Relaxed structures: P4/nmm HfSiS(001) on P21/c HfO2(10-1)

6 cells of HfSiS(001) on 2 of HfO2(10-1), with [100] along [101]; the film is strained by −1.9% and −4.7% in the plane and +3.8% along its normal. The learned potential PET-MAD placed the film on the substrate, for up to three pairs of terminations. DFT then relaxed up to 6 Å on each side of the interface, with the rest of the substrate held and the rest of the film rigid, and the same atoms of each slab alone.

The interface (64 Hf, 80 O, 24 S and 24 Si atoms), relaxed in r2SCAN+rVV10:
192
Lattice="0 6.7011 0 -10.3409 0 0 0 0 50.4" pbc="T T F"
O -5.58 5.865 7.246
O -0.41 5.865 7.246
Hf -5.343 0.942 8.183
Hf -0.172 0.942 8.183
O -6.394 2.889 8.154
O -1.224 2.889 8.154
O -9.11 2.549 8.367
O -3.94 2.549 8.367
Hf -10.25 4.399 8.562
Hf -5.08 4.399 8.562
O -9.373 6.367 9.205
O -4.202 6.367 9.205
O -6.844 0.722 9.413
O -1.673 0.722 9.413
Hf -7.598 2.687 9.853
Hf -2.427 2.687 9.853
O -6.49 4.677 10.057
O -1.319 4.677 10.057
O -9.009 4.205 10.394
O -3.838 4.205 10.394
Hf -7.963 6.146 10.606
Hf -2.792 6.146 10.606
O -8.628 1.393 11.134
O -3.457 1.393 11.134
O -6.049 2.514 11.327
O -0.878 2.514 11.327
Hf -5.387 4.398 11.971
Hf -0.217 4.398 11.971
O -6.411 6.389 12.123
O -1.241 6.389 12.123
O -9.086 5.922 12.392
O -3.916 5.922 12.392
Hf -10.132 1.22 12.499
Hf -4.962 1.22 12.499
O -9.493 3.136 13.163
O -4.323 3.136 13.163
O -6.908 4.235 13.326
O -1.737 4.235 13.326
Hf -7.542 6.173 13.96
Hf -2.371 6.173 13.96
O -6.504 1.446 14.1
O -1.334 1.446 14.1
O -9.007 0.967 14.363
O -3.837 0.967 14.363
Hf -7.97 2.941 14.503
Hf -2.799 2.941 14.503
O -8.604 4.879 15.137
O -3.433 4.879 15.137
O -6.018 5.977 15.3
O -0.848 5.977 15.3
Hf -5.385 1.214 15.934
Hf -0.214 1.214 15.934
O -6.422 3.188 16.075
O -1.252 3.188 16.075
O -9.089 2.709 16.337
O -3.919 2.709 16.337
Hf -10.127 4.683 16.477
Hf -4.956 4.683 16.477
O -9.493 6.621 17.112
O -4.323 6.621 17.112
O -6.908 1.018 17.274
O -1.737 1.018 17.274
Hf -7.542 2.956 17.909
Hf -2.371 2.956 17.909
O -6.504 4.93 18.049
O -1.334 4.93 18.049
O -9.007 4.452 18.312
O -3.837 4.452 18.312
Hf -7.97 6.426 18.452
Hf -2.799 6.426 18.452
O -8.604 1.662 19.086
O -3.433 1.662 19.086
O -6.018 2.761 19.249
O -0.848 2.761 19.249
Hf -5.385 4.698 19.883
Hf -0.214 4.698 19.883
O -6.422 6.673 20.024
O -1.252 6.673 20.024
O -9.089 6.194 20.286
O -3.919 6.194 20.286
Hf -10.127 1.467 20.426
Hf -4.956 1.467 20.426
O -9.493 3.404 21.061
O -4.323 3.404 21.061
O -6.908 4.503 21.224
O -1.737 4.503 21.224
Hf -7.556 6.428 21.877
Hf -2.368 6.435 21.875
O -6.52 1.724 21.962
O -1.323 1.713 22.013
O -3.818 1.251 22.246
O -9.022 1.243 22.287
Hf -7.983 3.232 22.402
Hf -2.787 3.227 22.405
O -3.424 5.125 23.031
O -8.641 5.142 23.056
O -5.985 6.235 23.145
O -0.92 6.287 23.324
Hf -5.38 1.487 23.75
Hf -0.213 1.493 23.862
O -6.391 3.439 23.945
O -1.265 3.407 24.015
O -9.063 2.957 24.315
O -3.896 2.969 24.305
Hf -4.965 4.965 24.421
Hf -10.176 4.951 24.523
O -4.254 0.222 24.883
O -6.94 1.254 24.984
O -9.457 0.233 25.066
O -1.565 1.371 25.448
Hf -7.541 3.27 25.748
O -6.511 5.126 25.842
Hf -2.512 3.277 25.871
O -1.376 5.097 25.95
O -8.907 4.72 26.126
O -3.84 4.789 26.195
Hf -7.854 6.641 26.209
Hf -2.807 6.678 26.21
O -3.54 1.755 27.1
O -7.624 1.809 27.228
S -5.66 3.478 28.514
S -5.658 6.657 28.499
S -2.074 3.45 28.595
S -9.144 6.668 28.596
S -9.171 3.442 28.697
S -2.11 6.668 28.694
Hf -3.913 1.739 29.312
Hf -7.378 1.736 29.421
Hf -7.366 5.05 29.648
Hf -3.939 5.053 29.602
Hf -0.443 1.731 29.653
Hf -0.443 5.049 29.701
Si -7.353 0.058 31.739
Si -3.924 0.059 31.716
Si -9.071 1.71 31.742
Si -5.636 1.712 31.678
Si -2.208 1.712 31.72
Si -3.922 3.365 31.714
Si -0.469 0.045 31.793
Si -7.353 3.367 31.751
Si -0.471 3.38 31.803
Si -9.069 5.064 31.786
Si -5.635 5.064 31.755
Si -2.212 5.062 31.768
Hf -9.086 0.037 33.917
Hf -5.639 0.037 33.917
Hf -2.192 0.037 33.917
Hf -9.086 3.387 33.917
Hf -5.639 3.387 33.917
Hf -2.192 3.387 33.917
S -7.363 1.712 34.878
S -3.916 1.712 34.878
S -0.469 1.712 34.878
S -7.363 5.063 34.878
S -3.916 5.063 34.878
S -0.469 5.063 34.878
S -9.086 0.037 36.93
S -5.639 0.037 36.93
S -2.192 0.037 36.93
S -9.086 3.388 36.93
S -5.639 3.388 36.93
S -2.192 3.388 36.93
Hf -7.362 1.712 37.892
Hf -3.915 1.712 37.892
Hf -0.468 1.712 37.892
Hf -7.362 5.063 37.892
Hf -3.915 5.063 37.892
Hf -0.468 5.063 37.892
Si -7.366 0.039 40.047
Si -3.919 0.039 40.047
Si -0.472 0.039 40.047
Si -9.088 1.716 40.033
Si -5.641 1.716 40.033
Si -2.194 1.716 40.033
Si -7.366 3.389 40.047
Si -3.919 3.389 40.047
Si -0.472 3.389 40.047
Si -9.088 5.067 40.033
Si -5.641 5.067 40.033
Si -2.194 5.067 40.033
Hf -9.088 0.041 42.177
Hf -5.641 0.041 42.177
Hf -2.194 0.041 42.177
Hf -9.088 3.392 42.177
Hf -5.641 3.392 42.177
Hf -2.194 3.392 42.177
S -7.365 1.716 43.207
S -3.918 1.716 43.207
S -0.471 1.716 43.207
S -7.365 5.066 43.207
S -3.918 5.066 43.207
S -0.471 5.066 43.207

The strained slab of P4/nmm HfSiS(001) alone (24 Hf, 24 S and 24 Si atoms), relaxed in r2SCAN+rVV10:
72
Lattice="0 6.7011 0 -10.3409 0 0 0 0 28" pbc="T T F"
S -9.092 0.029 6.637
S -5.645 0.029 6.637
S -2.198 0.029 6.637
S -9.092 3.38 6.637
S -5.645 3.38 6.637
S -2.198 3.38 6.637
Hf -7.368 1.704 7.687
Hf -3.921 1.704 7.687
Hf -0.475 1.704 7.687
Hf -7.368 5.055 7.687
Hf -3.921 5.055 7.687
Hf -0.475 5.055 7.687
Si -9.092 1.705 9.839
Si -5.645 1.705 9.839
Si -2.198 1.705 9.839
Si -9.092 5.055 9.839
Si -5.645 5.055 9.839
Si -2.198 5.055 9.839
Si -7.368 0.029 9.852
Si -3.922 0.029 9.852
Si -0.475 0.029 9.852
Si -7.369 3.38 9.852
Si -3.922 3.38 9.852
Si -0.475 3.38 9.852
Hf -9.092 0.029 12.012
Hf -5.645 0.029 12.012
Hf -2.198 0.029 12.012
Hf -9.092 3.38 12.012
Hf -5.645 3.38 12.012
Hf -2.198 3.38 12.012
S -7.369 1.705 12.973
S -3.922 1.705 12.973
S -0.475 1.705 12.973
S -7.369 5.055 12.973
S -3.922 5.055 12.973
S -0.475 5.055 12.973
S -9.091 0.03 15.025
S -5.644 0.03 15.025
S -2.197 0.03 15.025
S -9.091 3.381 15.025
S -5.644 3.381 15.025
S -2.197 3.381 15.025
Hf -7.368 1.705 15.987
Hf -3.921 1.705 15.987
Hf -0.474 1.705 15.987
Hf -7.368 5.056 15.987
Hf -3.921 5.056 15.987
Hf -0.474 5.056 15.987
Si -7.372 0.031 18.142
Si -3.925 0.031 18.142
Si -0.478 0.031 18.142
Si -9.094 1.709 18.129
Si -5.647 1.709 18.129
Si -2.2 1.709 18.129
Si -7.372 3.382 18.142
Si -3.925 3.382 18.142
Si -0.478 3.382 18.142
Si -9.094 5.06 18.129
Si -5.647 5.06 18.129
Si -2.2 5.06 18.129
Hf -9.094 0.034 20.273
Hf -5.647 0.034 20.273
Hf -2.2 0.034 20.273
Hf -9.094 3.385 20.273
Hf -5.647 3.385 20.273
Hf -2.2 3.385 20.273
S -7.371 1.708 21.302
S -3.924 1.708 21.302
S -0.477 1.708 21.302
S -7.371 5.059 21.302
S -3.924 5.059 21.302
S -0.477 5.059 21.302
